Relaxed surfaces of V5W5Ti2Cd6 (Pmma)

Miller indices refer to the conventional cell with roughly a = 4.4 Å, b = 4.4 Å, c = 32.0 Å. A slab's termination, or an adsorbate's site, needn't be the most stable one. Unless it was free, the lattice is the bulk crystal's, which may come from another functional.

A (113) slab (48 Cd, 16 Ti, 40 V and 40 W atoms), relaxed in r2SCAN with the first 52 atoms held:
144
Lattice="6.1833 0 0 -3.064 33.3226 0 0 0 26.4144" pbc="T T F"
W 2.298 29.541 11.193
V -0.794 29.551 11.196
Cd 0.738 13.207 11.288
Cd 3.83 13.208 11.289
V 0.748 24.703 11.401
W 3.839 24.696 11.399
Ti -0.803 19.83 11.598
Ti 2.289 19.851 11.604
Ti 0.729 4.027 11.847
Ti 3.821 4.006 11.841
W -0.794 32.483 12.046
V 2.298 32.476 12.044
Cd 2.28 10.649 12.156
Cd -0.812 10.65 12.157
V -2.344 27.629 12.249
W 0.748 27.639 12.252
V 2.289 22.752 12.445
Cd 0.738 17.417 12.508
Cd 3.83 17.406 12.505
W -0.803 22.777 12.452
V 2.27 2.09 12.895
W 5.362 2.098 12.897
Cd 0.729 8.098 13.026
Cd 3.821 8.1 13.027
W -2.344 30.585 13.105
V 0.748 30.582 13.105
V -0.803 25.736 13.31
W 2.289 25.734 13.309
Cd -0.812 14.896 13.387
Cd 2.28 14.899 13.388
V 0.738 20.906 13.519
W 3.83 20.898 13.517
Cd 2.27 5.58 13.906
Cd 5.362 5.591 13.909
V 0.72 0.244 13.969
W 3.812 0.22 13.962
W -0.803 28.68 14.163
V 2.289 28.69 14.166
Cd 0.729 12.348 14.258
Cd 3.821 12.346 14.258
W 0.738 23.836 14.368
V 3.83 23.843 14.37
Ti -0.812 18.991 14.574
Ti 2.28 18.97 14.568
Ti 0.72 3.145 14.81
Ti 3.812 3.166 14.816
V -0.803 31.616 15.013
W 2.289 31.623 15.016
Cd -0.821 9.788 15.126
Cd 2.27 9.79 15.126
W -2.353 26.778 15.221
V 0.738 26.768 15.218
Cd -0.805 17.141 7.319
Cd 2.289 17.13 7.318
W 2.273 27.42 7.56
V -0.738 27.51 7.568
V 0.675 22.872 7.75
W 3.919 22.865 7.741
Cd 0.737 14.647 7.819
Cd 3.836 14.65 7.819
Cd 5.382 7.293 8.146
V 0.752 1.814 8.217
W 3.841 1.87 8.214
Cd 2.286 7.274 8.151
W 0.725 25.6 8.403
V -2.352 25.65 8.36
W -0.849 30.345 8.38
V 2.566 30.6 8.374
Ti -0.808 20.851 8.542
Ti 2.308 20.859 8.513
Cd -0.806 12.252 8.728
Cd 2.287 12.258 8.731
Ti 0.697 4.796 8.943
Ti 3.877 4.801 8.935
V 2.297 0.046 9.034
W 5.399 0.001 9.065
Cd 0.744 9.699 9.064
Cd 3.831 9.698 9.078
W -2.344 28.493 9.31
V 0.762 28.469 9.271
Cd 0.75 18.444 9.468
Cd 3.83 18.453 9.468
V -0.803 23.645 9.498
W 2.293 23.685 9.503
W 2.278 2.915 9.933
V 5.367 2.851 9.89
V -2.3 31.445 10.125
W 0.772 31.442 10.094
V 2.277 26.592 10.344
Cd -0.806 15.809 10.361
Cd 2.285 15.801 10.357
W -0.795 26.584 10.351
W 0.75 21.742 10.512
V 3.835 21.753 10.5
Cd 2.282 6.431 10.944
W 0.73 1.05 11.018
V 3.824 1.083 11.01
Cd 5.366 6.453 10.959
V -0.815 21.914 15.404
W 2.279 21.946 15.396
Cd 3.826 16.543 15.456
Cd 0.727 16.566 15.471
V 5.357 1.243 15.915
W 2.259 1.255 15.902
Cd 0.724 7.195 16.058
Cd 3.815 7.188 16.054
V -2.333 29.727 16.07
W 0.739 29.735 16.064
W -0.828 24.877 16.32
V 2.245 24.874 16.289
W 0.731 20.081 16.482
V 3.825 20.145 16.524
Cd 5.362 4.543 16.946
Cd 2.258 4.552 16.947
W -2.348 32.634 16.912
V 0.748 32.674 16.917
V -0.818 27.849 17.143
W 2.289 27.826 17.104
Cd -0.822 13.299 17.337
W 3.793 22.996 17.349
Cd 2.265 13.298 17.351
V 0.711 22.95 17.38
Ti -0.868 18.195 17.479
Ti 2.312 18.2 17.471
Cd 0.722 10.738 17.683
Cd 3.815 10.744 17.686
Ti 0.701 2.137 17.902
Ti 3.817 2.146 17.873
V 3.562 25.719 18.04
W 0.794 25.974 18.034
W -0.781 30.719 18.012
V 2.297 30.669 18.054
W -0.832 21.127 18.2
V 2.257 21.182 18.198
Cd 0.722 15.722 18.263
Cd 3.81 15.703 18.269
Cd 2.272 8.349 18.595
Cd 5.356 8.346 18.595
V 2.334 0.124 18.665
W 5.273 0.131 18.673
V 0.683 28.809 18.846
W -2.328 28.899 18.854
Cd 0.72 5.866 19.097
Cd 3.813 5.855 19.096

A (112) slab (48 Cd, 16 Ti, 40 V and 40 W atoms), relaxed in r2SCAN with the first 50 atoms held:
144
Lattice="6.1833 0 0 0.0184 32.5976 0 0 0 26.8181" pbc="T T F"
V 2.289 4.849 11.499
W 5.38 4.857 11.501
Ti 2.298 21.811 11.627
Ti 5.39 21.832 11.632
V 0.757 29.636 11.565
W 3.848 29.646 11.567
Cd 0.748 15.188 11.922
Cd 3.839 15.186 11.922
W 0.738 0.061 12.149
V 3.83 0.058 12.148
Cd 2.289 8.416 12.188
Cd 5.38 8.427 12.191
W 2.298 24.823 12.209
V 5.39 24.797 12.204
V 0.738 3.109 12.737
W 3.83 3.083 12.733
Cd 0.748 19.479 12.751
Cd 3.839 19.49 12.753
V 2.298 27.848 12.794
W 5.39 27.845 12.793
Cd 2.289 12.72 13.02
Cd 5.38 12.718 13.02
Ti 0.738 6.074 13.31
Ti 3.83 6.096 13.315
W 0.748 23.049 13.441
V 3.839 23.057 13.443
W 2.298 30.858 13.375
V 5.39 30.868 13.377
Cd 2.289 17.06 13.858
Cd 5.38 17.063 13.859
V 2.28 1.261 13.955
W 5.371 1.268 13.956
V 0.748 26.059 14.023
W 3.839 26.052 14.021
Cd 0.738 10.259 14.119
Cd 3.83 10.257 14.119
W 2.28 4.271 14.536
V 5.371 4.262 14.535
V 3.839 29.05 14.6
W 0.748 29.06 14.602
Ti 2.289 21.246 14.667
Ti 5.38 21.224 14.663
Cd 0.738 14.6 14.958
Cd 3.83 14.602 14.958
Cd 2.28 7.841 15.226
Cd 5.371 7.83 15.224
V 2.289 24.211 15.24
W 5.38 24.236 15.245
V 0.748 32.069 15.184
W 3.839 32.072 15.184
V 3.832 24.652 7.442
W 0.871 24.694 7.472
Cd 2.299 18.282 7.846
Cd 5.392 18.282 7.849
V 2.27 2.425 8.031
V 0.796 27.126 7.985
W 3.763 27.053 8.026
W 5.388 2.424 8.055
Cd 0.75 10.971 8.055
Cd 3.839 10.969 8.057
Ti 2.299 22.669 8.419
Ti 5.425 22.658 8.401
V 5.274 5.177 8.55
Cd 2.291 8.465 8.466
Cd 5.387 8.481 8.525
W 2.39 5.235 8.597
W 0.708 30.133 8.72
V 3.809 30.327 8.743
Cd 0.751 15.831 8.753
Cd 3.843 15.83 8.756
V 0.75 0.713 9.036
W 3.803 0.703 9.097
V 2.322 25.444 9.301
W 5.402 25.473 9.271
Cd 2.294 13.263 9.399
Cd 5.388 13.261 9.395
Cd 0.755 20.278 9.516
Cd 3.852 20.266 9.519
W 0.747 3.616 9.736
V 3.837 3.625 9.745
W 2.304 28.433 9.744
V 5.393 28.464 9.746
Ti 0.753 6.618 10.168
Ti 3.837 6.636 10.204
V 2.29 31.455 10.268
W 5.386 31.472 10.31
V 0.76 23.616 10.351
W 3.857 23.604 10.362
Cd 2.297 17.719 10.844
Cd 5.387 17.709 10.846
W 2.287 1.818 10.946
V 5.375 1.834 10.931
W 0.765 26.678 11.035
V 3.849 26.677 11.027
Cd 0.746 10.875 11.066
Cd 3.833 10.878 11.063
W 0.729 2.462 15.739
V 3.812 2.503 15.744
Cd 0.732 18.878 15.827
Cd 3.83 18.907 15.834
V 5.383 27.238 15.808
W 2.284 27.254 15.81
Cd 2.284 12.06 16.061
Cd 5.373 12.061 16.065
Ti 0.757 5.49 16.412
Ti 3.813 5.505 16.382
V 2.294 30.259 16.404
W 5.365 30.281 16.386
W 3.823 22.484 16.491
V 0.748 22.55 16.525
W 2.238 0.619 17.016
V 5.341 0.636 17.012
W 0.727 25.507 17.068
V 3.801 25.484 17.081
Cd 0.728 9.442 17.436
Cd 2.279 16.319 17.372
Cd 5.362 16.302 17.365
V 2.283 3.569 17.527
W 5.363 3.62 17.545
Cd 3.834 9.427 17.456
V 0.722 28.527 17.591
W 3.821 28.49 17.612
Ti 2.209 20.753 17.673
Ti 5.416 20.795 17.714
W 2.275 23.662 18.118
Cd 0.736 13.848 18.199
Cd 3.821 13.841 18.195
V 5.164 23.915 18.156
W 0.689 31.406 18.247
V 3.827 31.41 18.288
Cd 5.381 7.028 18.522
V 0.55 1.647 18.637
W 3.814 1.89 18.628
Cd 2.271 7.099 18.566
W 5.524 26.825 18.745
Cd 0.713 18.478 18.842
Cd 3.824 18.514 18.83
V 2.03 26.976 18.808
Cd 2.278 11.436 19.115
Cd 5.373 11.447 19.116
Ti 0.82 4.641 19.267
Ti 3.744 4.691 19.254
W 2.295 29.68 19.294
V 5.284 29.741 19.305

A (111) slab (48 Cd, 16 Ti, 40 V and 40 W atoms), relaxed in r2SCAN with the first 56 atoms held:
144
Lattice="6.1833 0 0 -3.0824 32.1547 0 0 0 27.1352" pbc="T T F"
V -0.794 31.962 11.334
W 2.298 31.951 11.333
Cd 0.748 16.215 11.366
Cd 3.839 16.213 11.366
W 2.289 2.846 11.628
V 5.38 2.839 11.627
Cd 0.748 20.564 11.786
Cd 3.839 20.576 11.787
V 2.289 5.881 11.921
W 5.38 5.89 11.922
W 0.748 24.184 12.136
V 3.839 24.192 12.137
Cd -0.803 9.51 12.271
Cd 2.289 9.498 12.27
W -2.344 27.228 12.43
V 0.748 27.235 12.431
Cd -0.803 13.859 12.692
Cd 2.289 13.861 12.692
V -2.344 30.267 12.724
W 0.748 30.277 12.725
W 0.738 1.176 13.02
V 3.83 1.173 13.019
Cd -0.803 18.264 13.117
Cd 2.289 18.261 13.117
W 3.83 4.241 13.316
V 0.738 4.266 13.318
Ti -0.803 22.482 13.525
Ti 2.289 22.504 13.527
Ti 0.738 7.272 13.608
Ti 3.83 7.294 13.611
W -0.803 25.536 13.82
V 2.289 25.511 13.817
Cd 0.738 11.515 14.018
Cd 3.83 11.513 14.018
V -0.803 28.603 14.116
W 2.289 28.601 14.116
Cd 0.738 15.916 14.443
Cd 3.83 15.917 14.443
W -0.803 31.654 14.411
V 2.289 31.664 14.412
V 2.28 2.541 14.704
W 5.371 2.549 14.705
Cd 0.738 20.279 14.865
Cd 3.83 20.267 14.864
W 2.28 5.593 14.999
V 5.371 5.584 14.998
V 0.738 23.895 15.214
W 3.83 23.887 15.213
Cd -0.812 9.201 15.348
Cd 2.28 9.212 15.349
V -2.353 26.938 15.508
W 0.738 26.931 15.507
Cd -0.812 13.564 15.769
Cd 2.28 13.562 15.769
W -2.353 29.98 15.802
V 0.738 29.97 15.801
Ti -0.755 23.302 7.467
Ti 2.208 23.311 7.47
Cd 0.733 11.497 7.813
Cd 3.842 11.5 7.813
W -0.665 26.164 7.774
V 2.086 26.175 7.778
V -1.071 28.974 8.035
W 2.425 29.157 8.068
V 2.014 32.007 8.338
W 2.382 0.074 8.376
Cd 0.738 16.345 8.395
Cd 3.829 16.342 8.392
Cd -0.803 9.09 8.539
Cd 2.29 9.093 8.472
Cd 0.738 20.949 8.487
Cd 3.826 20.988 8.466
V 2.016 2.911 8.639
W 5.46 3.122 8.688
Cd 2.285 13.825 8.879
V 5.202 5.963 8.973
W 2.386 6.069 8.996
Cd -0.806 13.835 9.028
W 3.826 24.573 9.042
V 0.738 24.566 9.082
V -2.37 27.549 9.372
W 0.74 27.577 9.38
W -2.35 30.578 9.632
V 0.72 30.576 9.643
Cd -0.814 18.645 9.667
Cd 2.289 18.643 9.693
V 0.721 1.45 9.932
W 3.823 1.462 9.932
W 0.74 4.504 10.245
V 3.829 4.524 10.25
Ti 0.766 7.529 10.438
Ti -0.805 22.81 10.397
Ti 2.296 22.798 10.39
Ti 3.823 7.567 10.503
V -0.788 25.853 10.757
W 2.287 25.862 10.771
Cd 0.754 11.81 10.888
Cd 3.826 11.801 10.878
W -0.813 28.911 11.05
V 2.313 28.933 11.048
V 0.714 0.844 16.087
W 3.84 0.865 16.085
Cd 2.274 17.967 16.247
Cd -0.798 17.976 16.257
W 0.74 3.914 16.364
V 3.815 3.923 16.378
Ti -0.796 22.21 16.632
Ti 0.731 6.979 16.745
Ti 3.833 6.967 16.738
Ti 2.261 22.248 16.697
V -0.801 25.253 16.885
W 2.287 25.273 16.89
W -0.796 28.314 17.204
V 2.306 28.327 17.203
Cd 0.738 11.134 17.442
Cd 3.841 11.132 17.469
V -0.775 31.356 17.492
W 2.295 31.353 17.503
W 2.287 2.199 17.755
V 5.397 2.228 17.763
V 2.289 5.21 18.053
W 5.384 5.203 18.093
Cd 3.833 15.941 18.108
W 0.641 23.707 18.139
V -2.174 23.814 18.163
Cd 0.743 15.951 18.257
W -2.432 26.655 18.447
V 1.011 26.865 18.496
Cd 2.289 8.827 18.648
Cd 3.83 20.687 18.596
Cd -0.799 8.788 18.669
Cd -0.802 13.434 18.744
Cd 2.289 13.432 18.74
Cd 0.737 20.683 18.663
W 0.645 29.703 18.759
V -2.069 29.924 18.797
W 0.602 0.62 19.068
V 4.098 0.803 19.1
Cd -0.815 18.276 19.322
Cd 2.294 18.279 19.322
V 0.942 3.602 19.358
W 3.693 3.613 19.361
Ti 0.819 6.465 19.665
Ti 3.783 6.474 19.668
